Relaxed structures: P63/mmc AlTi4N3(0001) on Imma Zn2SnO4(011) [spinel (111)]

8 cells of AlTi4N3(0001) on 2 of Zn2SnO4(011), with [11-20] along [100]; the film is strained by +3.4% and +0.5% in the plane and −1.1% along its normal. The learned potential PET-MAD placed the film on the substrate, for up to three pairs of terminations. DFT then relaxed up to 6 Å on each side of the interface, with the rest of the substrate held and the rest of the film rigid, and the same atoms of each slab alone.

The interface (8 Al, 24 N, 80 O, 20 Sn, 32 Ti and 40 Zn atoms), relaxed in r2SCAN+rVV10:
204
Lattice="5.9844 0 0 0 10.6713 0 0 0 50.4" pbc="T T F"
O 1.141 1.829 7.31
O 4.209 2.967 7.308
O 1.849 7.165 7.308
O 4.768 8.301 7.31
Zn 2.827 1.986 8.006
Zn 0.166 7.317 8.004
Sn 5.843 2.857 8.332
Sn 3.134 8.191 8.332
Zn 2.961 4.968 9.303
Zn 0.034 10.305 9.304
O 1.291 4.007 9.539
O 1.703 9.341 9.539
O 5.865 1.467 9.842
O 4.59 4.036 9.77
O 3.105 6.803 9.842
O 4.386 9.373 9.77
O 2.933 1.401 9.921
O 0.055 6.736 9.921
Sn 0.003 4.966 10.925
Sn 2.99 10.302 10.924
Zn 1.426 2.261 11.003
Zn 4.45 2.323 11.036
Zn 1.562 7.598 11.003
Zn 4.523 7.658 11.035
O 0.018 3.263 12.08
O 2.971 8.599 12.08
O 1.583 0.518 12.223
O 4.378 0.527 12.247
O 2.961 3.04 12.246
O 1.408 5.852 12.224
O 4.598 5.862 12.248
O 0.026 8.376 12.247
Zn 2.992 4.864 12.956
Zn 0 10.199 12.956
Sn 2.992 1.431 13.507
Sn 0 6.766 13.507
Zn 0 3.333 14.058
Zn 2.992 8.669 14.058
O 1.593 2.337 14.775
O 4.391 2.337 14.775
O 0 5.174 14.783
O 1.399 7.672 14.775
O 4.585 7.672 14.775
O 2.992 10.51 14.783
O 2.992 4.968 14.931
O 0 10.304 14.931
Zn 1.496 0.585 16.037
Zn 4.488 0.585 16.037
Sn 2.992 3.253 16.037
Zn 1.496 5.92 16.037
Zn 4.488 5.92 16.037
Sn 0 8.588 16.037
O 2.992 1.537 17.142
O 0 6.873 17.142
O 0 1.331 17.29
O 1.593 4.168 17.299
O 4.391 4.168 17.299
O 2.992 6.667 17.29
O 1.399 9.504 17.299
O 4.585 9.504 17.299
Zn 0 3.172 18.016
Zn 2.992 8.508 18.016
Sn 2.992 5.075 18.567
Sn 0 10.41 18.567
Zn 2.992 1.641 19.118
Zn 0 6.977 19.118
O 1.399 0.645 19.835
O 4.585 0.645 19.835
O 2.992 3.482 19.844
O 1.593 5.981 19.835
O 4.391 5.981 19.835
O 0 8.818 19.844
O 0 3.276 19.992
O 2.992 8.612 19.992
Sn 0 1.561 21.097
Zn 1.496 4.229 21.097
Zn 4.488 4.229 21.097
Sn 2.992 6.897 21.097
Zn 1.496 9.565 21.097
Zn 4.488 9.565 21.097
O 2.992 5.181 22.203
O 0 10.517 22.203
O 1.399 2.477 22.359
O 4.585 2.477 22.359
O 0 4.975 22.351
O 1.593 7.812 22.359
O 4.391 7.812 22.359
O 2.992 10.311 22.351
Zn 2.992 1.48 23.076
Zn 0 6.816 23.076
Sn 0 3.383 23.627
Sn 2.992 8.719 23.627
Zn 2.992 5.286 24.178
Zn 0 10.621 24.178
O 0 1.791 24.904
O 1.399 4.289 24.896
O 4.585 4.289 24.896
O 2.992 7.126 24.904
O 1.593 9.625 24.896
O 4.391 9.625 24.896
O 2.992 1.585 25.052
O 0 6.921 25.052
Zn 1.496 2.537 26.158
Zn 4.488 2.537 26.158
Sn 0 5.205 26.158
Zn 1.496 7.873 26.158
Zn 4.488 7.873 26.158
Sn 2.992 10.541 26.158
O 0 3.455 27.185
O 2.992 8.791 27.185
O 1.614 0.768 27.444
O 4.37 0.767 27.444
O 1.377 6.103 27.445
O 4.607 6.104 27.445
O 2.992 3.222 27.47
O 0 8.557 27.47
Zn 2.993 5.096 28.066
Zn 0 10.431 28.066
Sn 2.993 1.643 28.805
Sn 0 6.978 28.806
Zn 0.001 3.608 29.06
Zn 2.993 8.944 29.06
O 5.982 5.316 29.922
O 2.99 10.652 29.922
O 1.56 2.637 29.99
O 4.426 2.637 29.99
O 2.988 5.278 30.01
O 1.434 7.973 29.991
O 4.551 7.973 29.99
O 5.98 10.614 30.01
Zn 5.98 1.587 30.969
Zn 2.988 6.923 30.969
Sn 2.99 3.728 31.234
Sn 5.982 9.062 31.233
Zn 5.97 4.741 31.688
Zn 2.977 10.08 31.688
O 1.38 1.429 32.621
O 4.558 1.426 32.624
O 1.566 6.762 32.624
O 4.372 6.765 32.621
Ti 2.969 2.356 33.713
Ti 5.962 7.691 33.713
Ti 5.962 2.354 33.788
Ti 1.475 5.138 33.844
Ti 4.464 5.134 33.84
Ti 2.969 7.69 33.789
Ti 1.472 10.47 33.84
Ti 4.467 10.473 33.844
N 2.968 0.635 34.923
N 5.962 0.656 34.947
N 1.484 3.306 34.886
N 4.455 3.306 34.885
N 2.97 5.991 34.947
N 5.961 5.971 34.923
N 1.462 8.642 34.885
N 4.476 8.642 34.886
Ti 1.483 1.564 36.102
Ti 4.455 1.564 36.103
Ti 2.97 4.194 36.108
Ti 5.961 4.19 36.113
Ti 1.463 6.9 36.103
Ti 4.475 6.899 36.102
Ti 2.969 9.526 36.113
Ti 5.962 9.529 36.108
N 5.961 2.432 37.348
N 2.969 7.767 37.348
N 2.969 2.438 37.352
N 1.472 5.102 37.353
N 4.466 5.102 37.353
N 5.961 7.774 37.352
N 1.473 10.438 37.354
N 4.465 10.438 37.354
Ti 2.968 0.654 38.575
Ti 5.961 0.654 38.575
Ti 1.472 3.322 38.575
Ti 4.465 3.322 38.575
Ti 2.968 5.99 38.575
Ti 5.961 5.99 38.575
Ti 1.472 8.658 38.575
Ti 4.465 8.658 38.575
N 1.474 1.547 39.758
N 4.466 1.547 39.758
N 2.97 4.215 39.758
N 5.962 4.215 39.758
N 1.474 6.883 39.758
N 4.466 6.883 39.758
N 2.97 9.551 39.758
N 5.962 9.551 39.758
Ti 2.971 2.441 40.888
Ti 5.963 2.441 40.888
Ti 1.475 5.109 40.888
Ti 4.467 5.109 40.888
Ti 2.971 7.777 40.888
Ti 5.963 7.777 40.888
Ti 1.475 10.445 40.888
Ti 4.467 10.445 40.888
Al 2.98 0.687 43.094
Al 5.972 0.687 43.094
Al 1.484 3.355 43.094
Al 4.476 3.355 43.094
Al 2.98 6.023 43.094
Al 5.972 6.023 43.094
Al 1.484 8.691 43.094
Al 4.476 8.691 43.094

The slab of Imma Zn2SnO4(011) [spinel (111)] alone (80 O, 20 Sn and 40 Zn atoms), relaxed in r2SCAN+rVV10:
140
Lattice="5.9844 0 0 0 10.6713 0 0 0 38.4" pbc="T T F"
O 1.141 1.829 6.697
O 4.209 2.967 6.695
O 1.849 7.165 6.695
O 4.768 8.301 6.697
Zn 2.827 1.986 7.393
Zn 0.166 7.317 7.391
Sn 5.843 2.857 7.719
Sn 3.134 8.191 7.718
Zn 2.961 4.968 8.689
Zn 0.034 10.305 8.69
O 1.291 4.007 8.926
O 1.703 9.341 8.925
O 5.865 1.467 9.229
O 4.59 4.036 9.157
O 3.105 6.803 9.229
O 4.386 9.373 9.156
O 2.933 1.401 9.308
O 0.055 6.736 9.308
Sn 0.003 4.966 10.312
Sn 2.99 10.302 10.311
Zn 1.426 2.261 10.39
Zn 4.45 2.323 10.422
Zn 1.562 7.598 10.39
Zn 4.523 7.658 10.421
O 0.018 3.263 11.467
O 2.971 8.599 11.466
O 1.583 0.518 11.61
O 4.378 0.527 11.634
O 2.961 3.04 11.633
O 1.408 5.852 11.611
O 4.598 5.862 11.635
O 0.026 8.376 11.634
Zn 2.992 4.864 12.342
Zn 0 10.199 12.342
Sn 2.992 1.431 12.893
Sn 0 6.766 12.893
Zn 0 3.333 13.444
Zn 2.992 8.669 13.444
O 1.593 2.337 14.162
O 4.391 2.337 14.162
O 0 5.174 14.17
O 1.399 7.672 14.162
O 4.585 7.672 14.162
O 2.992 10.51 14.17
O 2.992 4.968 14.318
O 0 10.304 14.318
Zn 1.496 0.585 15.423
Zn 4.488 0.585 15.423
Sn 2.992 3.253 15.423
Zn 1.496 5.92 15.423
Zn 4.488 5.92 15.423
Sn 0 8.588 15.423
O 2.992 1.537 16.529
O 0 6.873 16.529
O 0 1.331 16.677
O 1.593 4.168 16.685
O 4.391 4.168 16.685
O 2.992 6.667 16.677
O 1.399 9.504 16.685
O 4.585 9.504 16.685
Zn 0 3.172 17.402
Zn 2.992 8.508 17.402
Sn 2.992 5.075 17.954
Sn 0 10.41 17.954
Zn 2.992 1.641 18.505
Zn 0 6.977 18.505
O 1.399 0.645 19.222
O 4.585 0.645 19.222
O 2.992 3.482 19.23
O 1.593 5.981 19.222
O 4.391 5.981 19.222
O 0 8.818 19.23
O 0 3.276 19.378
O 2.992 8.612 19.378
Sn 0 1.561 20.484
Zn 1.496 4.229 20.484
Zn 4.488 4.229 20.484
Sn 2.992 6.897 20.484
Zn 1.496 9.565 20.484
Zn 4.488 9.565 20.484
O 2.992 5.181 21.589
O 0 10.517 21.589
O 1.399 2.477 21.746
O 4.585 2.477 21.746
O 0 4.975 21.737
O 1.593 7.812 21.746
O 4.391 7.812 21.746
O 2.992 10.311 21.737
Zn 2.992 1.48 22.463
Zn 0 6.816 22.463
Sn 0 3.383 23.014
Sn 2.992 8.719 23.014
Zn 2.992 5.286 23.565
Zn 0 10.621 23.565
O 0 1.791 24.291
O 1.399 4.289 24.282
O 4.585 4.289 24.282
O 2.992 7.126 24.291
O 1.593 9.625 24.282
O 4.391 9.625 24.282
O 2.992 1.585 24.439
O 0 6.921 24.439
Zn 1.496 2.537 25.544
Zn 4.488 2.537 25.544
Sn 0 5.205 25.544
Zn 1.496 7.873 25.544
Zn 4.488 7.873 25.544
Sn 2.992 10.541 25.544
O 0.023 3.498 26.646
O 3.015 8.834 26.646
O 1.613 0.787 26.814
O 4.364 0.799 26.791
O 2.983 3.225 26.8
O 1.373 6.134 26.791
O 4.605 6.123 26.814
O 5.975 8.561 26.799
Zn 2.99 5.107 27.346
Zn 5.983 10.443 27.346
Sn 2.999 1.667 28.132
Sn 0.007 7.003 28.132
Zn 0.165 3.638 28.606
Zn 3.158 8.973 28.606
O 2.81 5.188 29.23
O 5.804 10.524 29.229
O 4.526 2.662 29.26
O 1.534 7.998 29.26
O 2.998 0.097 29.453
O 1.658 2.599 29.491
O 0.004 5.433 29.453
O 4.651 7.935 29.491
Zn 4.795 0.961 30.539
Sn 3.209 3.683 30.499
Zn 1.804 6.297 30.538
Sn 0.217 9.019 30.498
Zn 1.827 0.939 30.92
Zn 4.821 6.274 30.921
O 3.37 1.977 31.57
O 0.379 7.313 31.57
O 3.359 5.31 31.696
O 0.366 10.645 31.697

The strained slab of P63/mmc AlTi4N3(0001) alone (8 Al, 24 N and 32 Ti atoms), relaxed in r2SCAN+rVV10:
64
Lattice="5.9844 0 0 0 10.6713 0 0 0 22.4" pbc="T T F"
Ti 2.968 2.449 6.556
Ti 5.96 2.449 6.556
Ti 1.472 5.117 6.556
Ti 4.464 5.117 6.556
Ti 2.968 7.784 6.556
Ti 5.96 7.784 6.556
Ti 1.472 10.452 6.556
Ti 4.464 10.452 6.556
N 2.968 0.671 7.642
N 5.96 0.671 7.642
N 1.472 3.339 7.642
N 4.464 3.339 7.642
N 2.968 6.006 7.642
N 5.96 6.006 7.642
N 1.472 8.674 7.642
N 4.464 8.674 7.642
Ti 1.472 1.567 8.848
Ti 4.464 1.567 8.848
Ti 2.968 4.235 8.848
Ti 5.96 4.235 8.848
Ti 1.472 6.902 8.848
Ti 4.464 6.902 8.848
Ti 2.968 9.57 8.848
Ti 5.96 9.57 8.848
N 2.968 2.451 10.098
N 5.96 2.451 10.098
N 1.472 5.119 10.098
N 4.464 5.119 10.098
N 2.968 7.787 10.098
N 5.96 7.787 10.098
N 1.472 10.455 10.098
N 4.464 10.455 10.098
Ti 2.967 0.668 11.319
Ti 5.959 0.668 11.319
Ti 1.471 3.336 11.319
Ti 4.463 3.336 11.319
Ti 2.967 6.004 11.319
Ti 5.959 6.004 11.319
Ti 1.471 8.672 11.319
Ti 4.463 8.672 11.319
N 1.473 1.561 12.502
N 4.465 1.561 12.502
N 2.969 4.229 12.502
N 5.961 4.229 12.502
N 1.473 6.897 12.502
N 4.465 6.897 12.502
N 2.969 9.565 12.502
N 5.961 9.565 12.502
Ti 2.97 2.455 13.632
Ti 5.962 2.455 13.632
Ti 1.474 5.123 13.632
Ti 4.466 5.123 13.632
Ti 2.97 7.791 13.632
Ti 5.962 7.791 13.632
Ti 1.474 10.459 13.632
Ti 4.466 10.459 13.632
Al 2.979 0.701 15.838
Al 5.971 0.701 15.838
Al 1.483 3.369 15.838
Al 4.475 3.369 15.838
Al 2.979 6.037 15.838
Al 5.971 6.037 15.838
Al 1.483 8.704 15.838
Al 4.475 8.704 15.838

The interface (8 Al, 24 N, 80 O, 20 Sn, 32 Ti and 40 Zn atoms), relaxed in r2SCAN+rVV10:
204
Lattice="5.9844 0 0 0 10.6713 0 0 0 50.4" pbc="T T F"
O 0.385 3.166 7.341
O 3.375 8.499 7.345
O 3.368 1.16 7.476
O 0.375 6.496 7.48
Zn 1.829 2.198 8.136
Zn 4.825 7.536 8.132
Zn 4.784 2.167 8.518
Sn 0.211 4.777 8.542
Zn 1.789 7.5 8.523
Sn 3.202 10.114 8.542
O 1.658 0.525 9.567
O 3.005 3.026 9.605
O 4.651 5.859 9.565
O 0.009 8.362 9.606
O 4.524 0.464 9.786
O 5.816 3.26 9.813
O 1.532 5.799 9.788
O 2.813 8.6 9.814
Zn 3.155 4.82 10.446
Zn 0.162 10.155 10.445
Sn 3.001 1.45 10.923
Sn 0.007 6.785 10.923
Zn -0.001 3.353 11.694
Zn 2.991 8.686 11.696
O 1.611 2.333 12.24
O 4.604 7.669 12.241
O 4.368 2.323 12.266
O 5.977 5.226 12.259
O 1.374 7.657 12.265
O 2.985 10.561 12.258
O 3.014 4.961 12.404
O 0.022 10.297 12.404
Zn 1.496 0.585 13.509
Zn 4.488 0.585 13.509
Sn 2.992 3.253 13.509
Zn 1.496 5.92 13.509
Zn 4.488 5.92 13.509
Sn 0 8.588 13.509
O 2.992 1.537 14.614
O 0 6.873 14.614
O 0 1.331 14.763
O 1.593 4.168 14.771
O 4.391 4.168 14.771
O 2.992 6.667 14.763
O 1.399 9.504 14.771
O 4.585 9.504 14.771
Zn 0 3.172 15.488
Zn 2.992 8.508 15.488
Sn 2.992 5.075 16.039
Sn 0 10.41 16.039
Zn 2.992 1.641 16.59
Zn 0 6.977 16.59
O 1.399 0.645 17.308
O 4.585 0.645 17.308
O 2.992 3.482 17.316
O 1.593 5.981 17.308
O 4.391 5.981 17.308
O 0 8.818 17.316
O 0 3.276 17.464
O 2.992 8.612 17.464
Sn 0 1.561 18.569
Zn 1.496 4.229 18.569
Zn 4.488 4.229 18.569
Sn 2.992 6.897 18.569
Zn 1.496 9.565 18.569
Zn 4.488 9.565 18.569
O 2.992 5.181 19.675
O 0 10.517 19.675
O 1.399 2.477 19.831
O 4.585 2.477 19.831
O 0 4.975 19.823
O 1.593 7.812 19.831
O 4.391 7.812 19.831
O 2.992 10.311 19.823
Zn 2.992 1.48 20.549
Zn 0 6.816 20.549
Sn 0 3.383 21.1
Sn 2.992 8.719 21.1
Zn 2.992 5.286 21.651
Zn 0 10.621 21.651
O 0 1.791 22.376
O 1.399 4.289 22.368
O 4.585 4.289 22.368
O 2.992 7.126 22.376
O 1.593 9.625 22.368
O 4.391 9.625 22.368
O 2.992 1.585 22.525
O 0 6.921 22.525
Zn 1.496 2.537 23.63
Zn 4.488 2.537 23.63
Sn 0 5.205 23.63
Zn 1.496 7.873 23.63
Zn 4.488 7.873 23.63
Sn 2.992 10.541 23.63
O 0 3.49 24.735
O 2.992 8.825 24.735
O 1.593 0.785 24.892
O 4.391 0.785 24.892
O 2.992 3.284 24.883
O 1.399 6.121 24.892
O 4.585 6.121 24.892
O 0 8.619 24.883
Zn 2.992 5.125 25.609
Zn 0 10.46 25.609
Sn 2.992 1.692 26.16
Sn 0 7.027 26.16
Zn 0 3.594 26.711
Zn 2.992 8.93 26.711
O 2.978 0.086 27.416
O 1.584 2.592 27.425
O 4.376 2.587 27.439
O 5.971 5.422 27.416
O 1.384 7.923 27.439
O 4.576 7.928 27.425
O 2.958 5.204 27.587
O 5.95 10.54 27.587
Zn 1.438 0.827 28.595
Zn 4.431 6.163 28.595
Zn 4.472 0.788 28.699
Sn 2.978 3.494 28.713
Zn 1.48 6.124 28.699
Sn 5.971 8.83 28.713
O 2.956 1.709 29.699
O 5.948 7.045 29.699
O 5.967 1.603 29.945
O 4.412 4.367 29.943
O 2.974 6.938 29.945
O 1.419 9.703 29.943
O 1.639 4.395 30.038
O 4.631 9.73 30.038
Zn 5.94 3.383 30.958
Zn 2.948 8.718 30.958
Sn 0.119 0.044 31.233
Sn 3.111 5.379 31.233
Zn 2.565 1.478 31.508
Zn 5.557 6.814 31.508
O 4.085 0.662 32.611
O 2.697 3.161 32.639
O 1.093 5.998 32.611
O 5.689 8.497 32.64
Ti 1.202 2.382 33.773
Ti 4.164 2.364 33.778
Ti 2.595 4.967 33.784
Ti 5.698 5.058 33.752
Ti 1.172 7.7 33.778
Ti 4.194 7.718 33.773
Ti 5.587 10.303 33.784
Ti 2.706 10.394 33.753
N 5.669 1.439 34.869
N 2.656 1.461 34.908
N 1.143 4.122 34.907
N 4.153 4.153 34.872
N 2.677 6.775 34.869
N 5.649 6.796 34.908
N 1.161 9.489 34.872
N 4.135 9.458 34.907
Ti 1.153 0.552 36.082
Ti 4.155 0.57 36.088
Ti 2.661 3.227 36.089
Ti 5.633 3.22 36.065
Ti 1.163 5.906 36.088
Ti 4.146 5.887 36.082
Ti 2.641 8.556 36.065
Ti 5.653 8.563 36.089
N 1.157 2.337 37.33
N 4.152 2.34 37.331
N 2.659 5.011 37.331
N 5.647 5.005 37.329
N 1.16 7.675 37.331
N 4.15 7.673 37.33
N 2.655 10.341 37.329
N 5.652 10.346 37.331
Ti 2.656 1.451 38.555
Ti 5.648 1.451 38.555
Ti 1.16 4.119 38.555
Ti 4.152 4.119 38.555
Ti 2.656 6.787 38.555
Ti 5.648 6.787 38.555
Ti 1.16 9.455 38.555
Ti 4.152 9.455 38.555
N 1.162 0.558 39.738
N 4.154 0.558 39.738
N 2.658 3.226 39.738
N 5.65 3.226 39.738
N 1.162 5.894 39.738
N 4.154 5.894 39.738
N 2.658 8.562 39.738
N 5.65 8.562 39.738
Ti 1.163 2.332 40.868
Ti 4.155 2.332 40.868
Ti 2.659 5 40.868
Ti 5.651 5 40.868
Ti 1.163 7.668 40.868
Ti 4.155 7.668 40.868
Ti 2.659 10.335 40.868
Ti 5.651 10.335 40.868
Al 2.668 1.419 43.074
Al 5.66 1.419 43.074
Al 1.172 4.086 43.074
Al 4.164 4.086 43.074
Al 2.668 6.754 43.074
Al 5.66 6.754 43.074
Al 1.172 9.422 43.074
Al 4.164 9.422 43.074

The interface (8 Al, 24 N, 80 O, 20 Sn, 32 Ti and 40 Zn atoms), relaxed in r2SCAN+rVV10:
204
Lattice="5.9844 0 0 0 10.6713 0 0 0 50.4" pbc="T T F"
O 5.638 3.156 7.32
O 2.613 8.488 7.34
O 2.659 1.161 7.467
O 5.6 6.487 7.458
Zn 1.146 7.531 8.09
Zn 4.21 2.187 8.168
Zn 1.227 2.181 8.488
Sn 5.777 4.772 8.526
Zn 4.189 7.495 8.503
Sn 2.795 10.119 8.527
O 4.339 0.532 9.567
O 2.949 3.024 9.584
O 1.332 5.837 9.552
O 0.009 8.357 9.586
O 1.465 0.47 9.765
O 0.108 3.233 9.796
O 4.453 5.805 9.77
O 3.205 8.623 9.807
Zn 2.838 4.819 10.434
Zn 5.829 10.152 10.427
Sn 2.984 1.45 10.91
Sn 0.001 6.785 10.903
Zn 5.98 3.354 11.679
Zn 2.993 8.69 11.685
O 1.613 2.323 12.247
O 4.37 2.333 12.23
O 0.008 5.227 12.244
O 1.383 7.667 12.228
O 4.613 7.655 12.246
O 2.994 10.564 12.248
O 2.97 4.962 12.391
O 5.96 10.295 12.388
Zn 1.496 0.585 13.495
Zn 4.488 0.585 13.495
Sn 2.992 3.253 13.495
Zn 1.496 5.92 13.495
Zn 4.488 5.92 13.495
Sn 0 8.588 13.495
O 2.992 1.537 14.601
O 0 6.873 14.601
O 0 1.331 14.749
O 2.992 6.667 14.749
O 1.593 4.168 14.757
O 4.391 4.168 14.757
O 1.399 9.504 14.757
O 4.585 9.504 14.757
Zn 0 3.172 15.474
Zn 2.992 8.508 15.474
Sn 2.992 5.075 16.025
Sn 0 10.41 16.025
Zn 2.992 1.641 16.576
Zn 0 6.977 16.576
O 1.399 0.645 17.294
O 4.585 0.645 17.294
O 2.992 3.482 17.302
O 1.593 5.981 17.294
O 4.391 5.981 17.294
O 0 8.818 17.302
O 0 3.276 17.45
O 2.992 8.612 17.45
Sn 0 1.561 18.556
Zn 1.496 4.229 18.556
Zn 4.488 4.229 18.556
Sn 2.992 6.897 18.556
Zn 1.496 9.565 18.556
Zn 4.488 9.565 18.556
O 2.992 5.181 19.661
O 0 10.517 19.661
O 1.399 2.477 19.817
O 4.585 2.477 19.817
O 0 4.975 19.809
O 1.593 7.812 19.817
O 4.391 7.812 19.817
O 2.992 10.311 19.809
Zn 2.992 1.48 20.535
Zn 0 6.816 20.535
Sn 0 3.383 21.086
Sn 2.992 8.719 21.086
Zn 2.992 5.286 21.637
Zn 0 10.621 21.637
O 0 1.791 22.362
O 1.399 4.289 22.354
O 4.585 4.289 22.354
O 2.992 7.126 22.362
O 1.593 9.625 22.354
O 4.391 9.625 22.354
O 2.992 1.585 22.511
O 0 6.921 22.511
Zn 1.496 2.537 23.616
Zn 4.488 2.537 23.616
Sn 0 5.205 23.616
Zn 1.496 7.873 23.616
Zn 4.488 7.873 23.616
Sn 2.992 10.541 23.616
O 0 3.49 24.721
O 2.992 8.825 24.721
O 1.593 0.785 24.878
O 4.391 0.785 24.878
O 2.992 3.284 24.87
O 1.399 6.121 24.878
O 4.585 6.121 24.878
O 0 8.619 24.87
Zn 2.992 5.125 25.595
Zn 0 10.46 25.595
Sn 2.992 1.692 26.146
Sn 0 7.027 26.146
Zn 0 3.594 26.697
Zn 2.992 8.93 26.697
O 2.992 0.108 27.427
O 1.592 2.6 27.407
O 4.393 2.6 27.407
O 0 5.444 27.427
O 1.4 7.936 27.407
O 4.584 7.936 27.407
O 2.992 5.272 27.567
O 0 10.608 27.567
Sn 2.992 3.542 28.623
Sn 0 8.877 28.623
Zn 1.483 0.855 28.697
Zn 4.502 0.855 28.697
Zn 1.509 6.19 28.697
Zn 4.475 6.191 28.697
O 2.992 1.811 29.719
O 0 7.146 29.719
O 1.578 4.398 29.912
O 4.407 4.398 29.912
O 1.415 9.733 29.912
O 4.57 9.733 29.912
O 0 1.561 30.046
O 2.992 6.896 30.046
Zn 0 3.436 30.935
Zn 2.993 8.772 30.935
Sn 2.992 5.215 31.222
Sn 0 10.55 31.222
Zn 2.993 2.229 31.555
Zn 0 7.565 31.555
O 1.595 1.175 32.668
O 4.39 1.175 32.668
O 1.398 6.511 32.668
O 4.587 6.511 32.668
Ti 2.993 0.224 33.785
Ti 0.001 0.307 33.81
Ti 1.498 2.867 33.792
Ti 4.487 2.867 33.793
Ti 0 5.56 33.786
Ti 2.993 5.643 33.81
Ti 1.495 8.203 33.793
Ti 4.49 8.203 33.793
N 0 2.013 34.943
N 2.993 2.01 34.944
N 1.517 4.669 34.896
N 4.468 4.669 34.896
N 0 7.346 34.944
N 2.993 7.349 34.943
N 1.476 10.005 34.896
N 4.509 10.005 34.896
Ti 1.502 1.09 36.118
Ti 4.483 1.09 36.118
Ti 0 3.803 36.099
Ti 2.992 3.802 36.118
Ti 1.491 6.425 36.118
Ti 4.494 6.425 36.118
Ti 0 9.138 36.118
Ti 2.992 9.139 36.099
N 0 0.217 37.361
N 2.993 0.222 37.362
N 1.497 2.888 37.357
N 4.488 2.888 37.357
N 0 5.558 37.362
N 2.993 5.552 37.361
N 1.496 8.224 37.357
N 4.489 8.223 37.357
Ti 0 1.998 38.582
Ti 2.992 1.998 38.582
Ti 1.496 4.666 38.582
Ti 4.488 4.666 38.582
Ti 0 7.333 38.582
Ti 2.992 7.333 38.582
Ti 1.496 10.001 38.582
Ti 4.488 10.001 38.582
N 1.497 1.105 39.765
N 4.49 1.105 39.765
N 0.001 3.772 39.765
N 2.994 3.772 39.765
N 1.497 6.44 39.765
N 4.49 6.44 39.765
N 0.001 9.108 39.765
N 2.994 9.108 39.765
Ti 0.002 0.211 40.895
Ti 2.995 0.211 40.895
Ti 1.498 2.878 40.895
Ti 4.491 2.878 40.895
Ti 0.002 5.546 40.895
Ti 2.995 5.546 40.895
Ti 1.498 8.214 40.895
Ti 4.491 8.214 40.895
Al 0.011 1.965 43.101
Al 3.004 1.965 43.101
Al 1.507 4.633 43.101
Al 4.5 4.633 43.101
Al 0.011 7.3 43.101
Al 3.004 7.3 43.101
Al 1.507 9.968 43.101
Al 4.5 9.968 43.101
